Relaxed point defects in GeO2 (P42/mnm)

Each is one defect in a periodic cell, named by the atoms that it adds and removes. Nearby atoms may have rearranged, and its site needn't be the most stable one. Unless it was free, the lattice is the bulk crystal's, which may come from another functional.

O in place of one Ge atom (Ge31O65, charge -1, atomic moments summing to 0.9 μB), loosely relaxed in r2SCAN:
96
Lattice="0 8.8212 -5.7401 8.8212 0 -5.7401 -8.8212 0 -5.7401" pbc="T T T"
O 0.852 7.923 -15.737
Ge 0.05 8.802 -14.425
Ge 4.4 8.819 -14.353
Ge 0.01 4.422 -14.338
O -1.361 7.477 -14.345
O 0.852 3.568 -12.912
O -0.876 5.268 -12.913
Ge -2.212 6.626 -12.913
Ge 2.205 6.619 -12.92
O -3.54 7.978 -12.913
O 0.863 7.96 -12.912
O 5.283 7.979 -12.919
O 1.367 1.396 -11.483
O -1.371 3.066 -11.484
Ge 0.002 4.403 -11.481
Ge -4.464 4.454 -11.464
O 1.362 5.745 -11.487
O -3.082 5.767 -11.486
O -5.727 7.45 -11.48
O -1.347 7.477 -11.489
O 3.086 7.47 -11.489
Ge -4.431 8.817 -11.477
Ge 2.173 2.18 -10.081
O -3.582 3.573 -10.05
O -0.868 5.275 -10.06
O 3.592 5.285 -10.066
Ge -2.211 6.62 -10.067
Ge 2.227 6.602 -10.059
O 0.89 7.943 -10.104
O 5.299 7.999 -10.052
Ge -2.236 2.239 -10.017
O 0.837 3.558 -10.044
O 5.313 3.571 -10.027
O -5.304 5.283 -10.029
Ge 6.604 6.629 -10.003
Ge -6.686 6.686 -10.046
O -3.537 7.976 -10.044
O -0.922 0.984 -9.878
Ge -4.414 0.009 -8.604
O -3.124 1.399 -8.581
O 1.364 1.355 -8.603
O 5.761 1.354 -8.586
O -5.773 3.054 -8.591
O -1.385 3.125 -8.585
O 3.057 3.072 -8.628
Ge -4.447 4.408 -8.606
Ge 0.004 4.423 -8.618
Ge 4.381 4.416 -8.618
O -7.453 5.726 -8.589
O 1.384 5.714 -8.646
O -3.082 5.753 -8.64
O 5.74 5.761 -8.599
O 3.127 7.44 -8.646
O -5.729 7.465 -8.594
O -1.343 7.458 -8.639
Ge 0.103 8.726 -8.623
O 0.945 7.913 -7.305
O -5.269 0.849 -7.175
O -0.854 0.86 -7.188
O 3.558 0.873 -7.173
Ge -2.193 2.201 -7.16
Ge 2.199 2.219 -7.186
O -3.527 3.582 -7.171
O 0.844 3.555 -7.177
O 5.229 3.584 -7.165
O -5.239 5.291 -7.163
O -0.857 5.294 -7.178
O 3.532 5.277 -7.183
Ge -2.232 6.601 -7.242
Ge 2.191 6.641 -7.187
Ge -6.639 2.18 -7.132
Ge 6.523 2.273 -7.143
O 8.236 0.016 -5.967
Ge 0.001 0.007 -5.766
O -1.354 7.518 -5.811
Ge 4.397 0.008 -5.74
O -3.056 1.349 -5.725
O 1.344 1.359 -5.741
O 5.727 1.369 -5.723
O -5.716 3.094 -5.734
O -1.333 3.066 -5.722
O 3.047 3.073 -5.735
Ge -4.392 4.397 -5.74
Ge 0.009 4.433 -5.741
O 1.356 5.742 -5.747
O -3.017 5.804 -5.74
O -0.842 0.827 -4.278
O -5.248 0.866 -4.298
O 3.534 0.857 -4.302
Ge -2.182 2.187 -4.289
Ge 2.187 2.211 -4.292
O 0.84 3.557 -4.3
O -0.868 5.286 -4.301
O 1.309 1.365 -2.865
O -1.322 3.018 -2.825
O -0.982 0.698 -1.401

O in place of one Ge atom (Ge31O65, charge -3, atomic moments summing to 0.9 μB), loosely relaxed in r2SCAN:
96
Lattice="0 8.8212 -5.7401 8.8212 0 -5.7401 -8.8212 0 -5.7401" pbc="T T T"
O 0.892 7.927 -15.704
Ge 0.017 8.801 -14.448
Ge 0.01 4.412 -14.343
O -1.362 7.445 -14.337
Ge -4.408 8.819 -14.349
Ge 4.407 8.811 -14.341
O 0.84 3.545 -12.918
O -0.87 5.265 -12.905
Ge -2.207 6.619 -12.917
Ge 2.201 6.619 -12.92
O -3.546 7.96 -12.905
O 0.857 7.961 -12.908
O 5.287 7.984 -12.911
O -1.375 3.08 -11.487
O 3.106 3.1 -11.473
Ge -4.443 4.448 -11.456
Ge -0.006 4.391 -11.478
O 1.355 5.737 -11.485
O 5.697 5.696 -11.471
O -3.07 5.764 -11.47
O -5.735 7.453 -11.477
O -1.35 7.468 -11.474
O 3.085 7.462 -11.485
Ge -4.433 8.807 -11.474
Ge 2.178 2.171 -10.074
Ge 2.221 6.598 -10.053
Ge 6.623 6.613 -10.058
O 0.882 7.94 -10.104
Ge -2.173 2.171 -10.017
O 0.835 3.548 -10.04
O 5.269 3.539 -10.022
O -3.557 3.56 -10.047
O -5.287 5.286 -10.026
O -0.861 5.277 -10.049
O 3.545 5.263 -10.049
Ge -2.2 6.622 -10.029
Ge -6.688 6.687 -10.038
O -3.539 7.964 -10.039
O 5.28 7.986 -10.043
O -0.916 0.972 -9.79
O -3.144 1.394 -8.576
O 1.379 1.352 -8.593
O 5.72 1.372 -8.612
O -5.759 3.057 -8.59
O 3.062 3.068 -8.624
O 7.441 3.105 -8.618
O -1.407 3.153 -8.574
Ge -4.417 4.407 -8.604
Ge -0.001 4.404 -8.608
Ge 4.381 4.427 -8.618
O -7.447 5.708 -8.585
O 1.382 5.698 -8.64
O -3.061 5.761 -8.592
O 5.742 5.753 -8.613
O -5.705 7.444 -8.583
O 3.129 7.433 -8.644
O -1.349 7.474 -8.6
Ge 0.107 8.731 -8.61
O 0.928 7.913 -7.302
O -5.262 0.837 -7.175
O -0.857 0.855 -7.156
O 3.555 0.863 -7.166
Ge -2.193 2.192 -7.175
Ge 2.205 2.208 -7.183
Ge 6.535 2.29 -7.18
O -3.55 3.541 -7.179
O 0.861 3.544 -7.165
O 5.232 3.595 -7.166
O -5.275 5.266 -7.182
O -0.843 5.253 -7.179
O 3.534 5.285 -7.172
Ge 2.161 6.66 -7.184
Ge -6.623 2.176 -7.136
Ge -2.194 6.598 -7.136
O 8.085 0.478 -6.158
Ge -0.004 0.008 -5.762
Ge 4.429 0.005 -5.738
O -3.068 1.343 -5.729
O -7.415 1.393 -5.741
O 1.36 1.351 -5.738
O 5.717 1.398 -5.748
O -1.347 3.066 -5.729
O 3.065 3.071 -5.737
Ge -4.409 4.389 -5.743
Ge 0.013 4.431 -5.734
O 1.363 5.737 -5.739
O -1.383 7.325 -5.727
O -5.252 0.847 -4.292
O -0.835 0.839 -4.292
O 3.549 0.858 -4.311
Ge -2.196 2.193 -4.3
Ge 2.21 2.207 -4.296
O 0.861 3.54 -4.302
O -0.854 5.24 -4.285
O 1.37 1.347 -2.884
O -0.876 1.01 -1.658

O in place of one Ge atom (Ge31O65, charge +1, atomic moments summing to 0.9 μB), loosely relaxed in r2SCAN:
96
Lattice="0 8.8212 -5.7401 8.8212 0 -5.7401 -8.8212 0 -5.7401" pbc="T T T"
O 0.885 7.93 -15.73
O -1.339 7.471 -14.36
Ge 0.041 8.817 -14.385
Ge 0.002 4.414 -14.34
O 1.348 5.752 -14.338
O 0.863 3.551 -12.902
O -0.869 5.264 -12.914
Ge -2.203 6.626 -12.905
Ge 2.207 6.626 -12.913
O -3.542 7.976 -12.917
O 0.864 7.968 -12.913
O 5.272 7.969 -12.924
O 8.28 8.728 -11.754
O 1.345 1.402 -11.457
O -1.369 3.059 -11.489
Ge -4.449 4.438 -11.464
Ge 0 4.41 -11.48
O -3.079 5.764 -11.487
O 1.355 5.753 -11.486
O 5.816 5.824 -11.48
O -5.738 7.459 -11.475
O -1.341 7.477 -11.49
O 3.075 7.472 -11.479
Ge -4.411 8.819 -11.475
Ge 2.214 2.211 -10.051
O -0.867 5.266 -10.055
O 3.581 5.293 -10.056
Ge -2.207 6.619 -10.073
Ge 2.21 6.607 -10.055
O 0.877 7.954 -10.086
Ge -2.254 2.247 -10.036
O -3.578 3.569 -10.047
O 0.855 3.556 -10.05
O 5.301 3.582 -10.033
O -5.297 5.268 -10.033
Ge -6.618 6.641 -10.037
Ge 6.575 6.598 -9.977
O -3.538 7.976 -10.043
O 5.287 7.98 -10.043
O -0.919 0.943 -9.932
O -3.086 5.749 -8.653
Ge 0.056 8.769 -8.656
Ge -4.414 0.014 -8.603
Ge 4.403 0.001 -8.611
O -3.102 1.383 -8.594
O 1.355 1.359 -8.612
O 5.762 1.356 -8.588
O -5.767 3.055 -8.596
O -1.355 3.081 -8.606
O 3.061 3.074 -8.611
Ge -4.44 4.404 -8.602
Ge 0.006 4.418 -8.617
Ge 4.381 4.418 -8.618
O 1.364 5.739 -8.625
O 5.736 5.758 -8.579
O -5.729 7.463 -8.596
O -1.336 7.457 -8.637
O 3.078 7.468 -8.617
Ge -2.253 6.59 -7.261
O 0.973 7.963 -7.3
O -5.277 0.852 -7.164
O -0.858 0.857 -7.192
O 3.55 0.867 -7.174
Ge -6.611 2.193 -7.15
Ge -2.197 2.203 -7.164
Ge 2.197 2.213 -7.171
O -3.524 3.584 -7.17
O 0.85 3.565 -7.174
O 5.226 3.587 -7.167
O -5.246 5.287 -7.165
O -0.866 5.294 -7.181
O 3.535 5.269 -7.174
Ge 2.218 6.597 -7.166
Ge 6.507 2.289 -7.15
Ge 0.001 0.009 -5.764
O -1.367 7.585 -5.843
Ge 4.392 0.002 -5.741
O -3.061 1.356 -5.731
O 1.337 1.359 -5.738
O 5.736 1.357 -5.734
O -5.721 3.088 -5.734
O -1.338 3.065 -5.728
O 3.05 3.07 -5.732
Ge -4.401 4.405 -5.74
Ge -0.005 4.425 -5.74
O 1.329 5.776 -5.736
O -0.855 0.84 -4.295
O -5.259 0.864 -4.302
O 3.539 0.856 -4.299
Ge -2.194 2.197 -4.294
Ge 2.189 2.209 -4.297
O 0.844 3.566 -4.298
O -0.874 5.291 -4.302
O 1.313 1.362 -2.859
O -1.327 3.018 -2.828
O -0.951 0.689 -1.396

Ge in place of one O atom (Ge33O63, charge +2), loosely relaxed in r2SCAN:
96
Lattice="0 8.8212 -5.7401 8.8212 0 -5.7401 -8.8212 0 -5.7401" pbc="T T T"
O 0.976 7.981 -15.694
O -1.309 7.441 -14.349
Ge 0.02 8.815 -14.305
O 0.853 3.484 -12.896
O -0.844 5.242 -12.908
Ge -2.173 6.615 -12.908
Ge 2.215 6.617 -12.905
O -3.54 7.962 -12.913
O 0.881 7.967 -12.896
O 5.303 7.968 -12.923
O -1.332 3.014 -11.482
Ge 0.016 4.403 -11.481
Ge -4.427 4.452 -11.482
O 1.361 5.742 -11.481
O -3.049 5.764 -11.481
O 7.408 7.424 -11.481
O -1.325 7.473 -11.481
O 3.081 7.464 -11.481
O -5.876 7.627 -11.481
Ge 4.404 8.783 -11.481
O 0.85 3.484 -10.065
O -3.58 3.582 -10.065
O 5.268 3.572 -10.053
O -0.844 5.242 -10.055
O -5.245 5.312 -10.051
O 3.552 5.27 -10.052
Ge -2.172 6.615 -10.055
Ge 2.216 6.617 -10.057
O 0.882 7.968 -10.065
Ge -2.271 2.316 -9.972
Ge 2.295 2.27 -10.001
Ge -6.604 6.573 -9.998
Ge 6.602 6.566 -10.02
O -3.537 7.961 -10.048
O 5.301 7.968 -10.039
O -1.044 0.911 -9.78
O 5.671 1.433 -8.655
Ge 0.021 8.816 -8.656
O -3.15 1.431 -8.567
O 1.373 1.359 -8.608
O -5.732 3.098 -8.645
O -1.379 3.139 -8.576
O 3.087 3.096 -8.581
O 7.444 3.138 -8.646
Ge -4.4 4.442 -8.596
Ge 0.009 4.409 -8.607
Ge 4.419 4.439 -8.627
O -7.46 5.729 -8.582
O -3.053 5.749 -8.634
O 1.362 5.729 -8.64
O 5.766 5.749 -8.588
O -1.308 7.44 -8.613
O -5.711 7.452 -8.585
O 3.11 7.452 -8.636
Ge 6.55 2.316 -7.25
O 0.976 7.982 -7.266
O -5.256 0.858 -7.173
O -0.852 0.868 -7.159
O 3.593 0.879 -7.155
Ge -2.193 2.226 -7.164
Ge 2.214 2.21 -7.159
Ge -6.522 2.276 -7.225
O -3.554 3.571 -7.169
O 0.871 3.559 -7.178
O 5.24 3.581 -7.158
O -5.27 5.269 -7.171
O -0.829 5.292 -7.169
O 3.575 5.31 -7.172
Ge -2.218 6.567 -7.202
Ge 2.217 6.573 -7.224
Ge -4.318 0.029 -5.74
Ge 0.008 0.013 -5.741
Ge -7.48 0.234 -5.739
Ge 7.901 0.317 -5.742
O 5.938 1.236 -5.741
O -3.048 1.374 -5.741
O 1.362 1.352 -5.741
O -5.745 3.074 -5.742
O -1.338 3.086 -5.741
O 3.068 3.093 -5.741
Ge -4.388 4.434 -5.741
Ge 0.016 4.42 -5.741
O -3.068 5.749 -5.741
O 1.376 5.776 -5.741
O -5.252 0.857 -4.307
O -0.851 0.868 -4.323
O 3.592 0.879 -4.326
Ge -2.193 2.226 -4.318
Ge 2.214 2.21 -4.325
O 0.87 3.559 -4.305
O -0.83 5.292 -4.312
Ge -4.395 -0.001 -2.862
Ge 4.424 0 -2.879
O 1.374 1.362 -2.872
Ge 0.009 4.409 -2.875
O -1.048 0.908 -1.703

Ge in place of one O atom (Ge33O63, charge +4), loosely relaxed in r2SCAN:
96
Lattice="0 8.8212 -5.7401 8.8212 0 -5.7401 -8.8212 0 -5.7401" pbc="T T T"
O 0.91 7.971 -15.779
O -1.354 7.515 -14.4
O -0.877 5.307 -12.958
Ge 2.234 6.641 -12.938
Ge -2.217 6.68 -12.924
O -3.556 7.979 -12.927
O 0.878 7.977 -12.931
O 5.257 7.958 -12.915
O 0.81 3.51 -12.828
Ge 0.258 2.051 -11.498
O -1.299 3.049 -11.485
Ge -4.408 4.44 -11.486
Ge -0.02 4.721 -11.487
O -3.042 5.782 -11.487
O 1.382 5.813 -11.486
O 7.35 7.383 -11.487
O -5.755 7.455 -11.487
O -1.316 7.478 -11.486
O 3.068 7.478 -11.486
Ge -4.396 8.795 -11.487
Ge 4.381 8.811 -11.486
O -0.762 0.897 -10.175
O 0.812 3.508 -10.145
O -3.542 3.586 -10.064
O -5.264 5.263 -10.058
O 3.538 5.25 -10.055
O 5.256 7.956 -10.059
Ge -2.337 2.215 -10.016
O 5.256 3.539 -10.038
O -0.877 5.305 -10.016
Ge -6.581 6.562 -10.049
Ge 2.233 6.642 -10.035
Ge 6.542 6.564 -10.021
Ge -2.218 6.679 -10.05
O -3.556 7.98 -10.047
O 0.876 7.977 -10.041
Ge 2.394 2.254 -9.95
O -5.729 3.108 -8.676
Ge 0.024 0.013 -8.596
O -3.071 1.316 -8.607
O 1.354 1.392 -8.646
O -1.343 3.025 -8.65
O 7.475 3.03 -8.586
O 3.093 3.108 -8.556
Ge -4.395 4.445 -8.617
Ge -0.026 4.407 -8.594
Ge 4.427 4.446 -8.616
O -7.475 5.73 -8.601
O 1.346 5.732 -8.632
O -3.079 5.772 -8.649
O 5.742 5.771 -8.584
O -5.751 7.461 -8.631
O -1.355 7.514 -8.575
O 3.069 7.463 -8.601
Ge -4.423 8.795 -8.603
Ge 4.399 8.795 -8.632
Ge -6.426 2.25 -7.282
O -5.297 0.829 -7.164
O -0.848 0.866 -7.192
O 3.546 0.865 -7.189
Ge -2.204 2.197 -7.173
Ge 2.199 2.215 -7.152
Ge 6.485 2.212 -7.22
O -3.565 3.539 -7.196
O 0.849 3.555 -7.185
O 5.281 3.586 -7.168
O -5.283 5.25 -7.178
O -0.894 5.26 -7.187
O 3.558 5.263 -7.175
Ge -2.279 6.563 -7.213
Ge 2.239 6.564 -7.184
O 0.906 7.976 -7.19
Ge 0.015 0.01 -5.746
O -3.076 1.342 -5.747
O 1.342 1.351 -5.746
O 5.753 1.35 -5.747
O -5.758 3.027 -5.747
O -1.356 3.059 -5.748
O 3.071 3.074 -5.746
Ge -4.391 4.42 -5.746
Ge -0.027 4.401 -5.748
O -3.096 5.732 -5.747
O 1.289 5.798 -5.747
Ge -0.069 8.366 -5.742
O -5.301 0.829 -4.33
O -0.848 0.867 -4.301
O 3.546 0.867 -4.303
Ge -2.204 2.198 -4.322
Ge 2.198 2.216 -4.34
O 0.848 3.556 -4.309
O -0.894 5.261 -4.309
Ge 0.021 0.014 -2.895
O -3.073 1.317 -2.889
Ge -0.028 4.409 -2.901
O 1.354 1.391 -2.846
O -0.769 0.905 -1.325

Ge in place of one O atom (Ge33O63, charge +3, atomic moments summing to 0.8 μB), loosely relaxed in r2SCAN:
96
Lattice="0 8.8212 -5.7401 8.8212 0 -5.7401 -8.8212 0 -5.7401" pbc="T T T"
O 0.924 7.959 -15.729
O -1.331 7.474 -14.363
O 3.082 7.469 -14.332
Ge 0.029 8.813 -14.306
Ge 4.421 8.82 -14.34
O 0.834 3.48 -12.899
O -0.837 5.264 -12.914
Ge -2.173 6.625 -12.909
Ge 2.209 6.612 -12.905
O -3.557 7.959 -12.915
O 0.871 7.956 -12.898
O 5.297 7.953 -12.916
O -1.364 3.064 -11.481
O 3.03 3.054 -11.481
Ge 0.008 4.421 -11.481
Ge -4.424 4.458 -11.481
O 1.365 5.733 -11.481
O -3.041 5.764 -11.481
O -1.34 7.494 -11.481
O 3.066 7.462 -11.481
O -5.895 7.644 -11.481
Ge 4.386 8.76 -11.481
O 0.833 3.479 -10.064
O 5.245 3.547 -10.05
O -3.595 3.566 -10.067
O -5.236 5.325 -10.052
O 3.553 5.267 -10.052
Ge -2.174 6.625 -10.054
Ge 2.21 6.612 -10.057
O 0.87 7.955 -10.064
Ge -2.255 2.344 -9.97
Ge 2.288 2.306 -9.961
O -0.837 5.265 -10.048
Ge 6.596 6.546 -10.016
Ge -6.616 6.552 -9.994
O -3.557 7.96 -10.047
O 5.297 7.953 -10.046
O -0.907 0.991 -9.846
O -5.736 3.113 -8.663
O 7.431 3.156 -8.652
Ge 0.029 8.812 -8.656
O 1.4 1.341 -8.604
O -3.098 1.393 -8.587
O 5.724 1.392 -8.635
O 3.085 3.114 -8.559
O -1.39 3.156 -8.57
Ge -4.4 4.443 -8.6
Ge 0.006 4.412 -8.603
Ge 4.421 4.443 -8.622
O -7.461 5.723 -8.581
O -3.05 5.742 -8.638
O 1.363 5.721 -8.642
O 5.771 5.742 -8.584
O -1.333 7.475 -8.599
O 3.082 7.469 -8.63
Ge 4.422 8.82 -8.622
Ge -6.534 2.305 -7.26
Ge 6.566 2.344 -7.252
O -5.274 0.868 -7.163
O -0.838 0.881 -7.169
O 3.614 0.889 -7.15
Ge -2.189 2.224 -7.164
O -3.576 3.547 -7.171
O 0.862 3.547 -7.179
O 5.226 3.566 -7.155
O -5.269 5.267 -7.171
O -0.824 5.297 -7.169
O 3.586 5.326 -7.17
Ge -2.225 6.545 -7.207
Ge 2.205 6.552 -7.228
O 0.922 7.958 -7.233
Ge 2.218 2.211 -7.15
Ge -4.302 0.04 -5.742
Ge 0.007 0.016 -5.741
Ge -7.387 0.154 -5.742
Ge 7.782 0.291 -5.741
O 5.994 1.197 -5.741
O 1.374 1.338 -5.741
O -3.037 1.367 -5.741
O -1.348 3.092 -5.741
O 3.06 3.104 -5.741
Ge -4.397 4.42 -5.741
Ge 0.014 4.41 -5.741
O -3.066 5.732 -5.741
O 1.386 5.756 -5.741
O -1.393 7.397 -5.741
O -5.275 0.868 -4.32
O -0.838 0.88 -4.313
O 3.614 0.889 -4.332
Ge -2.189 2.224 -4.318
Ge 2.218 2.211 -4.332
O 0.862 3.547 -4.303
O -0.824 5.296 -4.314
O 1.401 1.34 -2.878
Ge 0.005 4.412 -2.879
O -0.906 0.992 -1.636

Ge in place of one O atom (Ge33O63, charge +1, atomic moments summing to 0.8 μB), loosely relaxed in r2SCAN:
96
Lattice="0 8.8212 -5.7401 8.8212 0 -5.7401 -8.8212 0 -5.7401" pbc="T T T"
O 0.966 7.999 -15.711
O -1.306 7.435 -14.355
Ge -4.381 8.819 -14.358
O 1.358 5.746 -14.33
Ge 0.028 8.813 -14.306
O 0.839 3.515 -12.911
O -0.851 5.251 -12.907
Ge -2.172 6.608 -12.911
Ge 2.217 6.616 -12.907
O -3.517 7.944 -12.916
O 0.873 7.951 -12.89
O 5.305 7.963 -12.921
O -1.337 3.021 -11.481
O 3.067 3.077 -11.481
Ge 0.021 4.406 -11.481
Ge -4.435 4.462 -11.481
O 1.365 5.742 -11.481
O -3.052 5.755 -11.481
O 7.415 7.429 -11.481
O -1.325 7.465 -11.481
O 3.083 7.466 -11.481
O -5.864 7.639 -11.481
Ge 4.41 8.787 -11.481
O 0.838 3.515 -10.05
O -3.589 3.575 -10.067
O 5.27 3.57 -10.052
O -0.852 5.251 -10.056
Ge -2.172 6.608 -10.052
Ge 2.217 6.616 -10.056
O 0.873 7.951 -10.072
Ge 2.252 2.217 -10.006
Ge -2.265 2.315 -9.973
O -5.258 5.315 -10.048
O 3.555 5.275 -10.049
Ge -6.614 6.604 -10.007
Ge 6.601 6.562 -10.023
O -3.517 7.945 -10.046
O 5.305 7.962 -10.041
O -1.05 0.904 -9.776
Ge 0.028 8.812 -8.656
O -3.14 1.434 -8.573
O 5.681 1.434 -8.649
O -5.748 3.082 -8.632
O -1.379 3.145 -8.575
O 3.073 3.083 -8.59
O 7.443 3.144 -8.647
Ge -8.808 4.416 -8.615
Ge -4.418 4.426 -8.595
Ge 0.013 4.417 -8.607
Ge 4.403 4.425 -8.627
O -3.059 5.739 -8.629
O 1.36 5.745 -8.633
O 5.762 5.739 -8.593
O -1.307 7.435 -8.608
O -5.712 7.46 -8.584
O 3.109 7.46 -8.639
Ge -4.382 8.819 -8.604
O 1.36 1.343 -8.537
O 0.964 7.997 -7.251
O -5.192 0.846 -7.186
O -0.864 0.857 -7.156
O 3.607 0.881 -7.152
Ge -6.567 2.217 -7.216
Ge -2.191 2.225 -7.165
Ge 2.216 2.209 -7.155
Ge 6.556 2.315 -7.249
O -3.552 3.57 -7.17
O 0.872 3.569 -7.173
O 5.232 3.575 -7.155
O -5.268 5.275 -7.173
O -0.83 5.293 -7.167
O 3.564 5.315 -7.174
Ge -2.22 6.562 -7.199
Ge 2.208 6.604 -7.215
Ge -4.303 0.02 -5.741
Ge 0.004 0.01 -5.741
Ge 7.934 0.317 -5.741
Ge -7.471 0.384 -5.742
O 5.941 1.236 -5.741
O 1.362 1.347 -5.74
O -3.034 1.369 -5.741
O -1.334 3.087 -5.741
O 3.067 3.097 -5.741
Ge -4.412 4.409 -5.741
Ge 0.022 4.425 -5.741
O -3.075 5.741 -5.741
O 1.378 5.782 -5.741
O -5.194 0.845 -4.297
O -0.864 0.857 -4.326
O 3.607 0.88 -4.331
Ge -2.191 2.225 -4.317
Ge 2.216 2.209 -4.327
O 0.872 3.568 -4.309
O -0.831 5.292 -4.315
O 1.36 1.343 -2.944
O -1.052 0.901 -1.706
